Relaxed structures from a DFT study of GaMe3 adsorbed on fluorinated monoclinic HfO2(-111), with 18.3 F per nm²

They can include metastable forms and reference structures, such as a clean host or a free molecule. Learned potentials proposed many of the starting structures, and made any amorphous part.

A slab (C3F48GaH9Hf36O48), relaxed in r2SCAN+rVV10 with the first 48 atoms held:
145
Lattice="11.8704 0 0 -4.9449 11.0328 0 0 0 32" pbc="T T F"
F 9.338 1.95 5.002
F 3.736 5.632 5
F -1.868 9.308 5
F 0.893 5.012 5.549
F 6.496 1.331 5.55
F 7.156 8.689 5.55
F 2.478 2.905 5.79
F 8.741 6.584 5.793
F 3.136 10.257 5.793
F -0.059 2.375 5.91
F 6.208 6.051 5.912
F 0.603 9.726 5.913
F 7.902 3.656 6.112
F 2.297 7.333 6.113
F -3.308 11.009 6.113
F 10.588 0.273 6.436
F 4.982 3.952 6.436
F -0.624 7.63 6.437
O 4.238 0.622 6.831
Hf 9.644 2.478 6.787
O -1.368 4.301 6.831
Hf 4.039 6.155 6.787
O 4.898 7.978 6.832
Hf -1.566 9.832 6.787
Hf 6.326 0.195 7.047
Hf 0.721 3.875 7.045
Hf 6.986 7.552 7.046
Hf 3.796 2.488 7.232
Hf -1.809 6.166 7.234
Hf 4.457 9.844 7.234
F 8.348 0.873 7.5
F 2.743 4.551 7.499
F -2.862 8.229 7.502
Hf 0.484 0.349 7.714
Hf 6.749 4.027 7.713
Hf 1.143 7.705 7.713
F 1.806 2.053 7.871
O 5.873 2.157 7.941
F 8.072 5.729 7.873
O 0.267 5.835 7.941
F 2.467 9.407 7.875
O 6.533 9.512 7.942
O -0.677 2.062 8.205
O 5.588 5.74 8.205
O -0.017 9.419 8.206
O 8.494 3.226 8.455
O 2.889 6.904 8.455
O -2.716 10.583 8.455
O 3.812 2.912 9.172
O -1.794 6.591 9.172
O 4.472 10.269 9.172
O 6.602 0.202 9.48
O 0.999 3.884 9.482
O 7.258 7.556 9.479
O 0.211 0.251 9.815
O 6.476 3.929 9.816
O 0.872 7.604 9.816
Hf 5.506 1.971 10.09
Hf -0.105 5.65 10.09
Hf 6.165 9.328 10.09
O 4.212 0.419 10.268
Hf -0.291 2.311 10.296
O -1.395 4.097 10.265
Hf 5.973 5.988 10.3
O 4.869 7.775 10.274
Hf 0.367 9.666 10.296
O 9.633 1.685 10.536
Hf 8.529 3.471 10.514
O 4.024 5.361 10.535
Hf 2.926 7.148 10.51
O -1.579 9.039 10.533
Hf -2.68 10.825 10.514
Hf 8.345 0.133 10.716
Hf 2.74 3.803 10.716
Hf -2.869 7.488 10.718
O 1.762 1.85 10.985
O 8.024 5.53 10.987
O 2.424 9.204 10.987
O 7.247 1.903 11.33
O 1.639 5.58 11.344
O -3.966 9.259 11.33
O 4.432 2.861 11.644
O -1.177 6.543 11.638
O 5.093 10.218 11.639
O -0.259 2.555 12.348
O 0.394 9.903 12.35
O 6.003 6.237 12.353
O 2.655 0.053 12.606
O 8.921 3.733 12.604
O 3.291 7.385 12.615
F 0.172 0.049 12.941
O 2.368 3.617 12.852
F 6.438 3.734 12.924
O -3.242 7.3 12.857
F 0.827 7.411 12.927
O 3.027 10.974 12.852
Hf 1.492 1.757 13.086
Hf 7.755 5.437 13.086
Hf 2.147 9.117 13.082
F 5.497 1.201 13.301
F -0.111 4.898 13.304
F 6.153 8.568 13.315
Hf 4.456 3.278 13.581
Hf -1.162 6.96 13.577
Hf 5.106 10.635 13.577
Hf 1.927 5.594 13.707
Hf 7.522 1.893 13.771
Hf -3.694 9.251 13.775
O 4.004 5.146 13.936
O 9.617 1.472 13.957
Hf -1.407 3.301 14.031
Hf 4.856 6.972 14.046
O -1.604 8.828 13.971
Hf -0.752 10.653 14.036
F 3.253 1.831 14.381
F -2.359 5.51 14.381
F 3.906 9.173 14.37
F 0.331 2.117 14.684
F 6.592 5.787 14.692
F 0.996 9.473 14.689
F 8.34 3.377 14.909
F 2.729 7.027 14.922
F -2.889 10.741 14.91
F 5.839 2.824 14.979
F 0.183 6.546 14.997
F 6.441 10.213 15.012
F 7.386 0.724 15.25
F 1.721 4.423 15.216
F 8.017 8.097 15.259
F 4.523 0.166 15.811
F -1.074 3.847 15.807
F 5.197 7.536 15.812
H 4.432 3.56 16.729
H 4.228 5.333 16.854
H 1.934 1.6 17.018
C 3.98 4.37 17.307
H 0.322 2.199 17.471
Ga 2.043 4.117 17.584
H 1.313 6.581 17.639
C 1.388 2.27 17.686
H -0.099 5.509 17.758
C 0.934 5.654 18.075
H 4.488 4.35 18.276
H 1.546 1.895 18.702
H 0.932 5.781 19.161

A slab (C3F48GaH9Hf36O48), relaxed in r2SCAN+rVV10 with the first 48 atoms held:
145
Lattice="11.8704 0 0 -4.9449 11.0328 0 0 0 32" pbc="T T F"
F 9.338 1.95 5.002
F 3.736 5.632 5
F -1.868 9.308 5
F 0.893 5.012 5.549
F 6.496 1.331 5.55
F 7.156 8.689 5.55
F 2.478 2.905 5.79
F 8.741 6.584 5.793
F 3.136 10.257 5.793
F -0.059 2.375 5.91
F 6.208 6.051 5.912
F 0.603 9.726 5.913
F 7.902 3.656 6.112
F 2.297 7.333 6.113
F -3.308 11.009 6.113
F 10.588 0.273 6.436
F 4.982 3.952 6.436
F -0.624 7.63 6.437
O 4.238 0.622 6.831
Hf 9.644 2.478 6.787
O -1.368 4.301 6.831
Hf 4.039 6.155 6.787
O 4.898 7.978 6.832
Hf -1.566 9.832 6.787
Hf 6.326 0.195 7.047
Hf 0.721 3.875 7.045
Hf 6.986 7.552 7.046
Hf 3.796 2.488 7.232
Hf -1.809 6.166 7.234
Hf 4.457 9.844 7.234
F 8.348 0.873 7.5
F 2.743 4.551 7.499
F -2.862 8.229 7.502
Hf 0.484 0.349 7.714
Hf 6.749 4.027 7.713
Hf 1.143 7.705 7.713
F 1.806 2.053 7.871
O 5.873 2.157 7.941
F 8.072 5.729 7.873
O 0.267 5.835 7.941
F 2.467 9.407 7.875
O 6.533 9.512 7.942
O -0.677 2.062 8.205
O 5.588 5.74 8.205
O -0.017 9.419 8.206
O 8.494 3.226 8.455
O 2.889 6.904 8.455
O -2.716 10.583 8.455
O 3.813 2.917 9.165
O -1.794 6.587 9.183
O 4.471 10.266 9.175
O 6.602 0.203 9.483
O 0.994 3.881 9.48
O 7.272 7.566 9.504
O 0.216 0.245 9.818
O 6.478 3.932 9.817
O 0.868 7.606 9.819
Hf 5.509 1.971 10.086
Hf -0.101 5.651 10.107
Hf 6.145 9.338 10.112
O 4.204 0.422 10.256
Hf -0.295 2.309 10.288
O -1.39 4.096 10.281
Hf 5.981 5.999 10.307
O 4.866 7.776 10.261
Hf 0.37 9.67 10.296
O 9.626 1.687 10.509
Hf 8.527 3.468 10.511
O 4.038 5.362 10.55
Hf 2.926 7.147 10.515
O -1.585 9.036 10.538
Hf -2.673 10.829 10.493
Hf 8.36 0.13 10.731
Hf 2.746 3.807 10.707
Hf -2.851 7.463 10.735
O 1.762 1.848 10.982
O 8.031 5.526 10.998
O 2.423 9.206 10.978
O 7.238 1.904 11.338
O 1.649 5.578 11.33
O -3.967 9.255 11.37
O 4.424 2.848 11.628
O -1.173 6.524 11.681
O 5.111 10.24 11.659
O -0.285 2.49 12.345
O 0.401 9.954 12.336
O 6.044 6.315 12.355
O 2.598 0.016 12.601
O 8.89 3.693 12.586
O 3.294 7.404 12.61
O 2.367 3.604 12.841
F 6.396 3.764 12.911
O -3.219 7.277 12.912
F 0.829 7.428 12.918
O 3.011 10.986 12.86
Hf 1.47 1.756 13.077
Hf 7.753 5.418 13.098
Hf 2.138 9.126 13.064
F 0.151 0.014 13.164
F 5.479 1.231 13.313
F -0.058 4.844 13.295
F 6.147 8.687 13.435
Hf 4.421 3.284 13.565
Hf -1.102 6.951 13.645
Hf -3.583 9.273 13.584
Hf 7.504 1.945 13.731
Hf 1.966 5.573 13.744
Hf 5.034 10.669 13.67
O -1.551 8.845 13.844
O 4.063 5.172 13.882
O 9.555 1.538 13.959
Hf -1.411 3.315 14.027
Hf 4.871 7.022 14.053
Hf -0.743 10.685 14.053
F -2.292 5.408 14.294
F 3.246 1.79 14.36
F 3.835 9.158 14.381
F 0.359 2.205 14.689
F 6.633 5.861 14.704
F 0.974 9.468 14.68
F 8.214 3.487 14.863
F 2.793 7.006 14.938
F -2.847 10.69 14.898
F 5.738 2.887 15.007
F 0.352 6.44 14.963
F 7.337 0.791 15.226
F 1.911 4.381 15.227
F 7.847 8.389 15.236
F 5.958 10.493 15.335
H -2.175 7.083 15.747
F -1.171 3.78 15.842
F 5.174 7.517 15.846
F 4.518 0.121 15.851
H -0.978 8.287 16.393
C -1.694 7.505 16.644
H -1.178 6.684 17.14
H 7.265 5.965 17.398
H -4.349 10.507 17.491
Ga -3.345 8.187 17.552
H -2.594 10.643 17.699
C -3.48 10.081 17.996
C 7.296 6.782 18.122
H 6.284 7.158 18.263
H 7.643 6.364 19.071
H -3.631 10.209 19.07

A slab (C3F48GaH9Hf36O48), relaxed in r2SCAN+rVV10 with the first 48 atoms held:
145
Lattice="11.8704 0 0 -4.9449 11.0328 0 0 0 32" pbc="T T F"
F 9.338 1.95 5.002
F 3.736 5.632 5
F -1.868 9.308 5
F 0.893 5.012 5.549
F 6.496 1.331 5.55
F 7.156 8.689 5.55
F 2.478 2.905 5.79
F 8.741 6.584 5.793
F 3.136 10.257 5.793
F -0.059 2.375 5.91
F 6.208 6.051 5.912
F 0.603 9.726 5.913
F 7.902 3.656 6.112
F 2.297 7.333 6.113
F -3.308 11.009 6.113
F 10.588 0.273 6.436
F 4.982 3.952 6.436
F -0.624 7.63 6.437
O 4.238 0.622 6.831
Hf 9.644 2.478 6.787
O -1.368 4.301 6.831
Hf 4.039 6.155 6.787
O 4.898 7.978 6.832
Hf -1.566 9.832 6.787
Hf 6.326 0.195 7.047
Hf 0.721 3.875 7.045
Hf 6.986 7.552 7.046
Hf 3.796 2.488 7.232
Hf -1.809 6.166 7.234
Hf 4.457 9.844 7.234
F 8.348 0.873 7.5
F 2.743 4.551 7.499
F -2.862 8.229 7.502
Hf 0.484 0.349 7.714
Hf 6.749 4.027 7.713
Hf 1.143 7.705 7.713
F 1.806 2.053 7.871
O 5.873 2.157 7.941
F 8.072 5.729 7.873
O 0.267 5.835 7.941
F 2.467 9.407 7.875
O 6.533 9.512 7.942
O -0.677 2.062 8.205
O 5.588 5.74 8.205
O -0.017 9.419 8.206
O 8.494 3.226 8.455
O 2.889 6.904 8.455
O -2.716 10.583 8.455
O 3.81 2.91 9.172
O -1.794 6.593 9.171
O 4.472 10.268 9.174
O 6.604 0.202 9.484
O 0.996 3.878 9.476
O 7.26 7.559 9.478
O 0.211 0.252 9.816
O 6.477 3.926 9.815
O 0.871 7.606 9.815
Hf 5.504 1.972 10.09
Hf -0.102 5.65 10.089
Hf 6.164 9.327 10.091
O 4.212 0.419 10.271
Hf -0.293 2.311 10.293
O -1.395 4.096 10.26
Hf 5.972 5.988 10.296
O 4.871 7.774 10.273
Hf 0.369 9.665 10.299
O 9.632 1.684 10.536
Hf 8.53 3.47 10.51
O 4.025 5.36 10.531
Hf 2.923 7.146 10.514
O -1.579 9.04 10.536
Hf -2.68 10.826 10.515
Hf 8.344 0.128 10.722
Hf 2.737 3.809 10.716
Hf -2.868 7.488 10.715
O 1.758 1.852 10.991
O 8.023 5.53 10.982
O 2.421 9.203 10.99
O 7.248 1.902 11.339
O 1.637 5.579 11.329
O -3.966 9.261 11.331
O 4.434 2.869 11.639
O -1.176 6.539 11.639
O 5.092 10.216 11.647
O -0.263 2.562 12.35
O 5.995 6.215 12.352
O 0.397 9.9 12.354
O 2.656 0.056 12.605
O 8.935 3.745 12.596
O 3.309 7.395 12.608
F 0.169 0.058 12.937
O 2.367 3.621 12.858
F 6.449 3.719 12.943
O -3.242 7.298 12.852
F 0.829 7.397 12.942
O 3.022 10.964 12.86
Hf 1.494 1.757 13.088
Hf 7.755 5.439 13.081
Hf 2.149 9.103 13.091
F 5.488 1.212 13.306
F -0.112 4.893 13.315
F 6.155 8.553 13.3
Hf 4.45 3.282 13.577
Hf -1.164 6.958 13.577
Hf 5.109 10.628 13.584
Hf 7.514 1.882 13.76
Hf 1.912 5.572 13.773
Hf -3.696 9.246 13.776
O 9.609 1.47 13.92
Hf -1.416 3.291 14.005
O 4.002 5.145 13.98
Hf 4.854 6.97 14.039
O -1.604 8.826 13.967
Hf -0.751 10.65 14.035
F 3.248 1.834 14.382
F -2.364 5.507 14.381
F 3.913 9.174 14.381
F 0.327 2.127 14.688
F 6.603 5.792 14.69
F 0.992 9.465 14.694
F 8.348 3.355 14.902
F 2.709 7.061 14.912
F -2.888 10.741 14.907
F 5.788 2.854 15.009
F 0.166 6.537 15.016
F 6.476 10.173 14.991
F 7.335 0.73 15.242
F 1.744 4.423 15.261
F 8.035 8.079 15.254
F 4.517 0.157 15.812
F -1.062 3.885 15.798
F 5.18 7.506 15.815
H 9.253 1.027 16.671
H 11.042 0.941 16.761
C 10.131 1.226 17.291
H 8.717 5.128 17.495
H 7.718 3.669 17.584
Ga 10.224 3.104 17.912
C 8.581 4.177 18.018
H 10.057 0.56 18.157
H 0.892 3.278 18.201
C 0.034 3.723 18.707
H 0.125 4.809 18.651
H 8.344 4.42 19.056
H 0.092 3.442 19.762

A slab (C3F48GaH9Hf36O48), relaxed in r2SCAN+rVV10 with the first 48 atoms held:
145
Lattice="11.8704 0 0 -4.9449 11.0328 0 0 0 32" pbc="T T F"
F 9.338 1.95 5.002
F 3.736 5.632 5
F -1.868 9.308 5
F 0.893 5.012 5.549
F 6.496 1.331 5.55
F 7.156 8.689 5.55
F 2.478 2.905 5.79
F 8.741 6.584 5.793
F 3.136 10.257 5.793
F -0.059 2.375 5.91
F 6.208 6.051 5.912
F 0.603 9.726 5.913
F 7.902 3.656 6.112
F 2.297 7.333 6.113
F -3.308 11.009 6.113
F 10.588 0.273 6.436
F 4.982 3.952 6.436
F -0.624 7.63 6.437
O 4.238 0.622 6.831
Hf 9.644 2.478 6.787
O -1.368 4.301 6.831
Hf 4.039 6.155 6.787
O 4.898 7.978 6.832
Hf -1.566 9.832 6.787
Hf 6.326 0.195 7.047
Hf 0.721 3.875 7.045
Hf 6.986 7.552 7.046
Hf 3.796 2.488 7.232
Hf -1.809 6.166 7.234
Hf 4.457 9.844 7.234
F 8.348 0.873 7.5
F 2.743 4.551 7.499
F -2.862 8.229 7.502
Hf 0.484 0.349 7.714
Hf 6.749 4.027 7.713
Hf 1.143 7.705 7.713
F 1.806 2.053 7.871
O 5.873 2.157 7.941
F 8.072 5.729 7.873
O 0.267 5.835 7.941
F 2.467 9.407 7.875
O 6.533 9.512 7.942
O -0.677 2.062 8.205
O 5.588 5.74 8.205
O -0.017 9.419 8.206
O 8.494 3.226 8.455
O 2.889 6.904 8.455
O -2.716 10.583 8.455
O 3.81 2.91 9.172
O -1.794 6.593 9.171
O 4.472 10.269 9.174
O 6.603 0.203 9.484
O 0.996 3.878 9.477
O 7.26 7.559 9.478
O 0.211 0.252 9.816
O 6.476 3.926 9.815
O 0.871 7.606 9.815
Hf 5.504 1.972 10.09
Hf -0.102 5.65 10.089
Hf 6.164 9.327 10.091
O 4.212 0.42 10.271
Hf -0.293 2.311 10.293
O -1.395 4.097 10.261
Hf 5.971 5.988 10.296
O 4.871 7.774 10.273
Hf 0.369 9.665 10.299
O 9.632 1.684 10.536
Hf 8.53 3.47 10.51
O 4.024 5.36 10.531
Hf 2.923 7.146 10.514
O -1.579 9.04 10.536
Hf -2.68 10.826 10.515
Hf 8.344 0.128 10.722
Hf 2.737 3.809 10.716
Hf -2.868 7.488 10.715
O 1.757 1.853 10.991
O 8.023 5.531 10.982
O 2.421 9.203 10.99
O 7.248 1.902 11.339
O 1.637 5.579 11.329
O -3.966 9.261 11.331
O 4.434 2.869 11.639
O -1.176 6.54 11.639
O 5.092 10.216 11.647
O -0.264 2.562 12.35
O 5.995 6.216 12.351
O 0.397 9.9 12.354
O 2.656 0.056 12.606
O 8.935 3.745 12.596
O 3.309 7.396 12.608
F 0.169 0.058 12.937
O 2.367 3.621 12.858
F 6.449 3.72 12.943
O -3.242 7.298 12.852
F 0.828 7.397 12.942
O 3.022 10.964 12.86
Hf 1.494 1.758 13.088
Hf 7.755 5.439 13.081
Hf 2.149 9.103 13.091
F 5.488 1.212 13.306
F -0.112 4.894 13.314
F 6.155 8.553 13.301
Hf 4.449 3.282 13.577
Hf -1.165 6.958 13.577
Hf 5.109 10.628 13.584
Hf 7.514 1.882 13.76
Hf 1.912 5.572 13.773
Hf -3.697 9.246 13.776
O 9.609 1.47 13.921
Hf -1.416 3.292 14.005
O 4.002 5.146 13.979
Hf 4.854 6.97 14.039
O -1.604 8.826 13.968
Hf -0.752 10.65 14.035
F 3.248 1.834 14.382
F -2.364 5.508 14.381
F 3.913 9.174 14.381
F 0.327 2.129 14.688
F 6.603 5.792 14.69
F 0.991 9.465 14.694
F 8.349 3.356 14.902
F 2.709 7.061 14.912
F -2.889 10.741 14.907
F 5.788 2.854 15.009
F 0.165 6.537 15.016
F 6.475 10.175 14.992
F 7.336 0.73 15.242
F 1.744 4.424 15.261
F 8.034 8.08 15.255
F 4.516 0.157 15.812
F -1.061 3.89 15.796
F 5.18 7.506 15.815
H 9.254 1.037 16.68
H 11.042 0.961 16.771
C 10.129 1.244 17.301
H 8.701 5.147 17.478
H 7.704 3.686 17.565
Ga 10.211 3.127 17.909
C 8.564 4.196 18.002
H 10.058 0.583 18.169
H 0.877 3.321 18.212
C 0.012 3.761 18.712
H 0.094 4.848 18.652
H 8.322 4.441 19.039
H 0.065 3.485 19.768
